Relaxed structures from a DFT study of interstitial Na at the antiphase boundary on (110) in SiC (F-43m)

They can include metastable forms and reference structures, such as a clean host or a free molecule. Learned potentials proposed many of the starting structures, and made any amorphous part.

A guest at one site (C176NaSi176, charge +1), relaxed in r2SCAN:
353
Lattice="6.1609 -8.7129 0 6.1609 8.7129 0 0 0 34.0665" pbc="T T T"
Si 7.701 -6.332 0.63
Si 4.621 -6.331 0.654
C 6.162 -5.243 0.661
Si 1.54 -1.978 0.653
Si 4.622 -1.976 0.653
Si 7.701 -1.972 0.656
Si 10.78 -1.976 0.653
C 3.081 -0.89 0.661
C 6.16 -0.884 0.67
C 9.241 -0.884 0.67
Si 4.62 2.382 0.654
Si 7.701 2.382 0.658
C 3.079 3.47 0.661
C 6.16 3.47 0.669
C 9.242 3.469 0.669
C 6.16 7.823 0.661
Si 6.158 -8.512 2.192
Si 3.082 -4.153 2.205
Si 6.162 -4.148 2.194
Si 9.24 -4.148 2.194
C 4.623 -3.067 2.19
C 7.701 -3.06 2.195
Si 3.083 0.201 2.192
Si 6.161 0.208 2.207
Si 9.241 0.208 2.207
C 1.54 1.286 2.153
C 4.619 1.293 2.195
C 7.701 1.295 2.199
C 10.783 1.293 2.195
Si 6.159 4.56 2.206
C 4.618 5.646 2.19
C 7.701 5.645 2.192
Si 7.701 -6.326 3.647
Si 4.622 -6.328 3.72
Si 1.54 -1.984 3.717
Si 4.627 -1.981 3.715
Si 7.701 -1.969 3.722
Si 10.774 -1.982 3.715
C 3.088 -0.904 3.745
Si 4.619 2.385 3.719
Si 7.701 2.385 3.727
C 6.153 7.808 3.746
C 6.165 -5.242 3.75
C 6.16 -0.884 3.768
C 9.241 -0.884 3.768
C 3.076 3.471 3.75
C 6.159 3.47 3.768
C 9.243 3.47 3.768
C 1.54 1.219 5.091
C 4.622 -3.063 5.242
C 7.701 -3.057 5.249
C 4.615 1.297 5.243
C 7.701 1.298 5.25
C 10.786 1.297 5.243
C 4.619 5.649 5.242
C 7.701 5.645 5.242
Si 6.14 -8.531 5.28
Si 3.081 -4.148 5.316
Si 6.16 -4.139 5.296
Si 9.242 -4.139 5.296
Si 3.101 0.182 5.28
Si 6.158 0.22 5.312
Si 9.244 0.22 5.312
Si 6.16 4.565 5.316
Si 7.701 -6.47 6.532
Si 7.701 -1.933 6.74
Si 4.613 -6.336 6.772
Si 1.54 -1.992 6.762
Si 4.614 -1.972 6.758
Si 10.788 -1.972 6.758
Si 4.628 2.377 6.772
Si 7.701 2.377 6.776
C 6.149 -5.245 6.862
C 3.075 -0.888 6.885
C 6.15 -0.871 6.903
C 9.252 -0.871 6.903
C 3.092 3.467 6.862
C 6.163 3.472 6.911
C 9.239 3.472 6.911
C 6.166 7.825 6.885
Na 7.701 -5.628 8.423
C 6.094 -4.452 8.402
C 3.101 -0.238 8.395
C 6.159 -0.193 8.4
C 9.243 -0.193 8.4
C 6.171 4.155 8.402
C 9.231 4.155 8.402
C 3.147 4.261 8.402
C 6.139 8.475 8.396
Si 4.564 -3.417 8.525
Si 7.701 -3.294 8.536
Si 1.54 0.761 8.5
Si 4.618 0.898 8.529
Si 7.701 0.901 8.53
Si 10.783 0.898 8.529
Si 4.677 5.296 8.525
Si 7.701 5.253 8.529
Si 3.084 -1.309 10.002
Si 6.15 -1.277 10.002
Si 9.252 -1.277 10.002
Si 6.177 3.063 9.991
Si 9.225 3.063 9.991
Si 6.157 7.404 10.002
Si 6.068 -5.646 10.103
C 4.621 -2.378 10.074
C 7.701 -2.34 10.099
C 1.54 1.939 10.096
C 4.65 1.962 10.075
C 7.701 1.972 10.062
C 10.752 1.962 10.075
Si 3.173 3.066 10.103
C 4.62 6.335 10.074
C 7.701 6.329 10.061
C 3.084 -0.207 11.549
C 6.162 4.155 11.544
C 9.24 4.155 11.544
C 6.157 8.506 11.549
C 6.152 -4.544 11.589
Si 4.609 -3.46 11.598
Si 7.701 -3.462 11.599
C 6.161 -0.199 11.554
C 9.241 -0.199 11.554
Si 1.54 0.866 11.609
Si 4.626 0.877 11.601
Si 7.701 0.889 11.587
Si 10.776 0.877 11.601
C 3.089 4.169 11.589
Si 7.701 5.243 11.585
Si 4.632 5.253 11.598
Si 6.16 -5.654 13.134
C 4.619 -2.379 13.123
C 7.701 -2.382 13.124
Si 3.08 -1.296 13.111
Si 6.161 -1.294 13.111
Si 9.241 -1.294 13.111
C 1.54 1.973 13.124
C 4.62 1.974 13.12
C 7.701 1.975 13.114
C 10.782 1.974 13.12
Si 3.081 3.059 13.134
Si 6.162 3.062 13.105
Si 9.24 3.062 13.105
C 4.622 6.334 13.123
C 7.701 6.33 13.114
Si 6.161 7.417 13.111
C 3.08 -0.203 14.645
C 6.161 -0.203 14.645
C 9.241 -0.203 14.645
C 6.16 4.153 14.642
C 9.241 4.153 14.642
C 6.161 8.51 14.645
C 6.161 -4.559 14.656
Si 4.619 -3.471 14.66
Si 7.701 -3.47 14.664
Si 1.54 0.884 14.664
Si 4.621 0.884 14.66
Si 7.701 0.887 14.655
Si 10.781 0.884 14.66
C 3.08 4.154 14.656
Si 4.621 5.242 14.66
Si 7.701 5.241 14.654
Si 6.16 -5.652 16.2
C 4.62 -2.382 16.187
C 7.701 -2.381 16.189
Si 3.08 -1.295 16.193
Si 6.161 -1.294 16.193
Si 9.241 -1.294 16.193
C 1.54 1.974 16.191
C 4.62 1.973 16.187
C 7.701 1.974 16.185
C 10.781 1.973 16.187
Si 3.08 3.061 16.2
Si 6.161 3.062 16.191
Si 9.241 3.062 16.191
C 4.62 6.331 16.187
C 7.701 6.329 16.184
Si 6.161 7.418 16.193
C 6.161 -4.56 17.733
Si 4.62 -3.472 17.727
Si 7.701 -3.472 17.729
C 3.08 -0.205 17.729
C 6.161 -0.204 17.729
C 9.241 -0.204 17.729
Si 1.54 0.884 17.729
Si 4.621 0.884 17.727
Si 7.701 0.885 17.725
Si 10.781 0.884 17.727
C 3.08 4.153 17.733
C 6.16 4.152 17.727
C 9.241 4.152 17.727
Si 4.621 5.241 17.727
Si 7.701 5.24 17.725
C 6.161 8.508 17.729
Si 6.161 -5.653 19.277
C 4.62 -2.383 19.254
C 7.701 -2.383 19.255
Si 3.08 -1.297 19.274
Si 6.161 -1.297 19.275
Si 9.241 -1.296 19.275
C 1.54 1.973 19.255
C 4.62 1.973 19.254
C 7.701 1.973 19.253
C 10.781 1.973 19.254
Si 3.08 3.059 19.277
Si 6.161 3.06 19.274
Si 9.241 3.06 19.274
C 4.62 6.33 19.254
C 7.701 6.329 19.252
Si 6.161 7.416 19.274
C 6.161 -4.56 20.821
Si 4.62 -3.474 20.787
Si 7.701 -3.474 20.788
C 3.08 -0.204 20.82
C 6.161 -0.203 20.82
C 9.241 -0.203 20.82
Si 1.54 0.882 20.788
Si 4.62 0.882 20.787
Si 7.701 0.883 20.787
Si 10.781 0.882 20.787
C 3.08 4.153 20.821
C 6.161 4.153 20.82
C 9.241 4.153 20.82
Si 4.62 5.239 20.787
Si 7.701 5.239 20.786
C 6.161 8.509 20.82
C 4.62 -2.381 22.295
C 7.701 -2.381 22.296
C 1.54 1.975 22.295
C 4.62 1.975 22.295
C 7.701 1.975 22.295
C 10.781 1.975 22.295
C 4.62 6.332 22.295
C 7.701 6.331 22.295
Si 6.161 -5.657 22.372
Si 3.08 -1.301 22.372
Si 6.161 -1.301 22.372
Si 9.241 -1.301 22.372
Si 3.08 3.055 22.372
Si 6.161 3.055 22.371
Si 9.241 3.055 22.371
Si 6.161 7.412 22.372
Si 4.62 -3.465 23.818
Si 7.701 -3.464 23.818
Si 1.54 0.892 23.818
Si 4.62 0.892 23.818
Si 7.701 0.892 23.818
Si 10.781 0.892 23.818
Si 4.62 5.248 23.818
Si 7.701 5.248 23.818
C 6.161 -4.557 23.947
C 3.08 -0.201 23.947
C 6.161 -0.201 23.947
C 9.241 -0.201 23.947
C 3.08 4.155 23.947
C 6.161 4.155 23.947
C 9.241 4.155 23.947
C 6.161 8.512 23.947
C 6.161 -5.245 25.431
C 3.08 -0.889 25.43
C 6.161 -0.889 25.431
C 9.241 -0.889 25.431
C 3.08 3.467 25.431
C 6.161 3.467 25.431
C 9.241 3.467 25.431
C 6.161 7.823 25.43
Si 4.621 -6.338 25.561
Si 7.701 -6.338 25.56
Si 1.54 -1.982 25.56
Si 4.62 -1.982 25.561
Si 7.701 -1.982 25.561
Si 10.781 -1.982 25.561
Si 4.62 2.374 25.561
Si 7.701 2.374 25.561
Si 6.161 -8.502 27.006
Si 3.08 -4.146 27.007
Si 6.161 -4.145 27.007
Si 9.241 -4.145 27.007
Si 3.08 0.211 27.006
Si 6.161 0.211 27.007
Si 9.241 0.211 27.008
Si 6.161 4.567 27.007
C 4.62 -3.065 27.082
C 7.701 -3.065 27.083
C 1.54 1.291 27.081
C 4.62 1.291 27.083
C 7.701 1.291 27.083
C 10.781 1.291 27.083
C 4.62 5.648 27.082
C 7.701 5.647 27.082
Si 4.621 -6.329 28.592
Si 7.701 -6.329 28.589
C 6.161 -5.243 28.557
Si 1.54 -1.973 28.591
Si 4.62 -1.973 28.591
Si 7.701 -1.972 28.592
Si 10.781 -1.973 28.591
C 3.08 -0.887 28.556
C 6.161 -0.887 28.558
C 9.241 -0.886 28.558
Si 4.62 2.384 28.591
Si 7.701 2.384 28.592
C 3.08 3.47 28.556
C 6.161 3.47 28.558
C 9.241 3.469 28.558
C 6.161 7.826 28.556
Si 6.161 -8.507 30.102
Si 3.08 -4.15 30.105
Si 6.161 -4.149 30.103
Si 9.241 -4.149 30.103
C 4.621 -3.063 30.124
C 7.701 -3.062 30.125
Si 3.08 0.206 30.102
Si 6.161 0.207 30.105
Si 9.241 0.207 30.105
C 1.54 1.293 30.119
C 4.62 1.293 30.124
C 7.701 1.294 30.126
C 10.782 1.293 30.124
Si 6.16 4.563 30.105
C 4.62 5.65 30.124
C 7.701 5.649 30.124
Si 7.701 -6.331 31.644
C 6.161 -5.242 31.647
C 3.08 -0.887 31.646
C 3.08 3.471 31.647
C 6.161 7.826 31.646
Si 4.621 -6.331 31.652
Si 1.54 -1.976 31.651
Si 4.621 -1.974 31.651
Si 7.701 -1.973 31.653
Si 10.781 -1.974 31.651
C 6.161 -0.885 31.65
C 9.241 -0.885 31.651
Si 4.62 2.382 31.652
Si 7.701 2.382 31.654
C 6.16 3.47 31.65
C 9.241 3.47 31.65
Si 6.16 -8.509 33.181
Si 3.081 -4.152 33.187
Si 6.161 -4.15 33.183
Si 9.241 -4.15 33.182
C 4.621 -3.064 33.19
C 7.701 -3.062 33.192
Si 3.08 0.204 33.181
Si 6.161 0.206 33.188
Si 9.241 0.206 33.188
C 1.54 1.29 33.176
C 4.62 1.293 33.192
C 7.701 1.293 33.194
C 10.782 1.293 33.192
Si 6.16 4.561 33.187
C 4.62 5.649 33.19
C 7.701 5.647 33.191

A guest at one site (C176NaSi176, charge +1), relaxed in r2SCAN:
353
Lattice="6.1609 -8.7129 0 6.1609 8.7129 0 0 0 34.0665" pbc="T T T"
Si 4.616 -6.333 0.669
Si 7.701 -6.192 0.67
C 6.138 -5.21 0.676
Si 1.54 -2.122 0.669
Si 4.665 -2.013 0.669
Si 7.701 -1.983 0.669
Si 10.737 -2.013 0.67
C 3.158 -0.948 0.676
C 6.173 -0.889 0.676
C 9.229 -0.889 0.676
Na 1.54 0.203 0.673
Si 4.625 2.38 0.669
Si 7.701 2.377 0.669
C 3.103 3.503 0.676
C 6.159 3.468 0.676
C 9.242 3.468 0.676
C 6.083 7.764 0.676
Si 3.091 -4.171 2.239
Si 6.159 -4.146 2.248
Si 9.243 -4.146 2.248
C 4.624 -3.072 2.222
C 7.701 -3.065 2.213
Si 6.178 0.198 2.229
Si 9.224 0.198 2.229
C 4.653 1.308 2.222
C 7.701 1.296 2.209
C 10.749 1.308 2.222
Si 6.149 4.542 2.239
C 4.617 5.641 2.222
C 7.701 5.614 2.233
Si 6.065 -8.509 2.333
Si 3.176 0.204 2.333
C 1.54 1.353 2.292
Si 4.613 -6.322 3.77
Si 7.701 -6.302 3.806
C 6.155 -5.236 3.799
Si 1.54 -1.981 3.76
Si 4.633 -1.988 3.765
Si 7.701 -1.978 3.754
Si 10.769 -1.988 3.765
C 3.091 -0.902 3.822
C 6.162 -0.889 3.783
C 9.24 -0.889 3.783
Si 4.628 2.391 3.77
Si 7.701 2.379 3.754
C 3.086 3.477 3.799
C 6.163 3.468 3.793
C 9.239 3.468 3.793
C 6.15 7.811 3.822
Si 3.08 -4.147 5.349
C 4.621 -3.069 5.274
C 7.701 -3.066 5.266
Si 6.162 0.207 5.344
Si 9.24 0.207 5.344
C 1.54 1.289 5.288
C 4.621 1.289 5.268
C 7.701 1.288 5.262
C 10.782 1.289 5.268
Si 6.162 4.565 5.349
C 4.62 5.644 5.274
C 7.701 5.648 5.268
Si 6.16 -8.503 5.372
Si 6.159 -4.144 5.356
Si 9.243 -4.144 5.356
Si 3.082 0.21 5.372
Si 4.62 -6.341 6.799
Si 7.701 -6.34 6.813
Si 1.54 -1.985 6.801
Si 4.622 -1.985 6.801
Si 7.701 -1.984 6.796
Si 10.781 -1.985 6.801
Si 4.622 2.372 6.799
Si 7.701 2.37 6.794
C 6.161 -5.247 6.925
C 3.081 -0.891 6.932
C 6.161 -0.89 6.919
C 9.241 -0.891 6.919
C 3.081 3.466 6.925
C 6.162 3.465 6.92
C 9.241 3.465 6.92
C 6.161 7.822 6.932
C 6.161 -4.559 8.409
C 3.081 -0.203 8.413
C 6.161 -0.203 8.404
C 9.242 -0.203 8.404
C 3.081 4.154 8.409
C 6.161 4.153 8.405
C 9.242 4.153 8.405
C 6.161 8.51 8.413
Si 4.621 -3.468 8.543
Si 7.701 -3.467 8.542
Si 4.621 0.889 8.543
Si 7.702 0.889 8.539
Si 10.782 0.889 8.543
Si 4.621 5.245 8.543
Si 7.701 5.244 8.542
Si 1.541 0.889 8.552
Si 6.161 -5.66 9.992
Si 3.081 -1.304 9.993
Si 6.161 -1.303 9.989
Si 9.242 -1.303 9.989
Si 3.081 3.053 9.992
Si 6.162 3.053 9.989
Si 9.242 3.053 9.989
Si 6.161 7.409 9.993
C 4.621 -2.385 10.06
C 7.702 -2.384 10.058
C 1.541 1.973 10.065
C 4.621 1.972 10.059
C 7.702 1.972 10.057
C 10.782 1.972 10.059
C 4.621 6.328 10.06
C 7.702 6.328 10.059
C 6.162 -4.562 11.535
C 3.081 -0.206 11.536
C 6.161 -0.206 11.533
C 9.242 -0.206 11.533
C 6.162 4.15 11.534
C 9.242 4.15 11.534
C 3.081 4.151 11.535
C 6.162 8.506 11.536
Si 4.621 -3.477 11.575
Si 7.702 -3.476 11.574
Si 1.541 0.88 11.578
Si 4.621 0.88 11.574
Si 7.702 0.88 11.573
Si 10.782 0.88 11.574
Si 4.621 5.236 11.575
Si 7.702 5.235 11.574
Si 6.162 -5.657 13.089
C 4.621 -2.387 13.101
C 7.702 -2.387 13.101
Si 3.081 -1.301 13.089
Si 6.162 -1.3 13.087
Si 9.242 -1.3 13.087
C 1.541 1.97 13.103
C 4.621 1.969 13.101
C 7.702 1.969 13.1
C 10.782 1.969 13.101
Si 3.081 3.056 13.089
Si 6.162 3.056 13.087
Si 9.242 3.056 13.087
C 4.622 6.326 13.101
C 7.702 6.325 13.101
Si 6.162 7.412 13.089
C 6.162 -4.564 14.627
Si 4.622 -3.476 14.635
Si 7.702 -3.476 14.635
C 3.081 -0.208 14.627
C 6.162 -0.208 14.626
C 9.242 -0.208 14.626
Si 1.541 0.88 14.636
Si 4.621 0.88 14.635
Si 7.702 0.88 14.635
Si 10.783 0.88 14.635
C 3.081 4.148 14.627
C 6.162 4.148 14.626
C 9.242 4.148 14.626
Si 4.622 5.237 14.635
Si 7.702 5.236 14.635
C 6.162 8.505 14.627
Si 6.162 -5.656 16.169
C 4.622 -2.387 16.168
C 7.702 -2.387 16.168
Si 3.081 -1.3 16.169
Si 6.162 -1.299 16.169
Si 9.242 -1.299 16.169
C 1.541 1.969 16.168
C 4.622 1.969 16.168
C 7.702 1.969 16.168
C 10.783 1.969 16.168
Si 3.081 3.057 16.169
Si 6.162 3.057 16.169
Si 9.242 3.057 16.169
C 4.622 6.326 16.168
C 7.702 6.326 16.168
Si 6.162 7.413 16.169
C 6.162 -4.565 17.71
Si 4.622 -3.476 17.703
Si 7.702 -3.476 17.703
C 3.081 -0.208 17.71
C 6.162 -0.208 17.71
C 9.242 -0.208 17.71
Si 1.541 0.88 17.703
Si 4.621 0.88 17.703
Si 7.702 0.88 17.703
Si 10.783 0.88 17.703
C 3.081 4.148 17.71
C 6.162 4.148 17.709
C 9.242 4.148 17.709
Si 4.622 5.237 17.703
Si 7.702 5.236 17.703
C 6.162 8.504 17.71
Si 6.162 -5.657 19.25
C 4.621 -2.387 19.234
C 7.702 -2.387 19.235
Si 3.081 -1.301 19.25
C 1.541 1.969 19.234
C 4.621 1.969 19.234
C 7.702 1.969 19.235
C 10.782 1.969 19.234
Si 3.081 3.056 19.25
C 4.621 6.326 19.234
C 7.702 6.325 19.234
Si 6.162 7.412 19.25
Si 6.162 -1.3 19.25
Si 9.242 -1.3 19.25
Si 6.162 3.056 19.25
Si 9.242 3.056 19.25
C 6.162 -4.563 20.801
Si 4.621 -3.477 20.763
Si 7.702 -3.477 20.763
C 3.081 -0.207 20.801
C 6.162 -0.206 20.802
C 9.242 -0.206 20.802
Si 1.541 0.879 20.762
Si 4.621 0.879 20.763
Si 7.702 0.879 20.764
Si 10.782 0.879 20.763
C 6.162 4.15 20.801
C 9.242 4.15 20.801
C 3.081 4.15 20.801
Si 4.621 5.236 20.763
Si 7.702 5.236 20.763
C 6.162 8.506 20.801
Si 6.161 -5.66 22.347
C 4.621 -2.384 22.276
C 7.702 -2.384 22.277
Si 3.081 -1.304 22.347
Si 6.161 -1.304 22.348
Si 9.242 -1.304 22.348
C 1.541 1.972 22.274
C 4.621 1.972 22.276
C 7.702 1.972 22.277
C 10.782 1.972 22.276
Si 3.081 3.053 22.347
Si 6.161 3.053 22.348
Si 9.242 3.053 22.348
C 4.621 6.328 22.276
C 7.702 6.328 22.276
Si 6.162 7.409 22.347
Si 4.621 -3.468 23.794
Si 7.702 -3.467 23.795
Si 1.541 0.889 23.791
Si 4.621 0.889 23.794
Si 7.702 0.889 23.796
Si 10.782 0.889 23.794
Si 4.621 5.245 23.794
Si 7.702 5.245 23.794
C 6.161 -4.559 23.927
C 3.081 -0.203 23.926
C 6.161 -0.203 23.93
C 9.242 -0.203 23.93
C 3.081 4.154 23.927
C 6.161 4.153 23.929
C 9.242 4.153 23.929
C 6.161 8.509 23.926
C 6.161 -5.247 25.411
C 3.081 -0.891 25.409
C 6.161 -0.891 25.414
C 9.241 -0.891 25.414
C 3.081 3.466 25.411
C 6.161 3.465 25.413
C 9.241 3.465 25.413
C 6.161 7.821 25.409
Si 4.621 -6.341 25.537
Si 7.701 -6.34 25.532
Si 1.54 -1.985 25.537
Si 4.621 -1.985 25.537
Si 7.701 -1.984 25.539
Si 10.781 -1.985 25.537
Si 4.621 2.372 25.537
Si 7.701 2.371 25.54
Si 6.161 -8.504 26.977
Si 3.081 -4.148 26.985
Si 6.161 -4.147 26.983
Si 9.241 -4.147 26.983
Si 3.081 0.209 26.977
Si 6.161 0.209 26.987
Si 9.241 0.209 26.987
Si 6.161 4.565 26.985
C 4.621 -3.067 27.064
C 7.701 -3.066 27.067
C 1.54 1.289 27.056
C 4.621 1.29 27.065
C 7.701 1.289 27.068
C 10.782 1.29 27.065
C 4.621 5.645 27.064
C 7.701 5.644 27.065
C 6.161 -5.245 28.538
C 3.08 -0.889 28.531
C 6.161 -0.888 28.545
C 9.241 -0.888 28.545
C 3.08 3.468 28.538
C 6.162 3.468 28.543
C 9.24 3.468 28.543
C 6.161 7.824 28.531
Si 4.62 -6.33 28.57
Si 7.701 -6.33 28.557
Si 1.54 -1.975 28.567
Si 4.621 -1.974 28.568
Si 7.701 -1.974 28.573
Si 10.781 -1.974 28.568
Si 4.621 2.383 28.57
Si 7.701 2.381 28.575
Si 6.159 -8.507 30.064
Si 3.079 -4.151 30.086
Si 6.159 -4.148 30.08
Si 9.243 -4.148 30.08
C 4.621 -3.066 30.104
C 7.701 -3.063 30.112
Si 3.082 0.206 30.064
Si 6.162 0.203 30.091
Si 9.24 0.203 30.091
C 1.54 1.291 30.091
C 4.621 1.291 30.109
C 7.701 1.291 30.115
C 10.781 1.291 30.109
Si 6.161 4.562 30.086
C 4.62 5.647 30.104
C 7.701 5.651 30.109
Si 4.613 -6.323 31.628
Si 7.701 -6.305 31.594
C 6.155 -5.235 31.629
Si 1.54 -1.983 31.637
Si 4.633 -1.99 31.633
Si 7.701 -1.979 31.643
Si 10.769 -1.99 31.633
C 3.091 -0.902 31.605
C 6.162 -0.888 31.644
C 9.239 -0.888 31.644
Si 4.628 2.39 31.628
Si 7.701 2.377 31.643
C 3.086 3.477 31.629
C 6.162 3.469 31.634
C 9.239 3.469 31.634
C 6.149 7.811 31.605
Si 6.063 -8.512 33.086
Si 3.178 0.201 33.086
C 1.54 1.349 33.112
Si 3.091 -4.172 33.18
Si 6.158 -4.147 33.171
Si 9.243 -4.147 33.171
C 4.624 -3.072 33.181
C 7.701 -3.066 33.19
Si 6.178 0.197 33.189
Si 9.223 0.197 33.189
C 4.653 1.308 33.18
C 7.701 1.295 33.193
C 10.748 1.308 33.18
Si 6.149 4.541 33.18
C 4.617 5.641 33.181
C 7.701 5.613 33.169
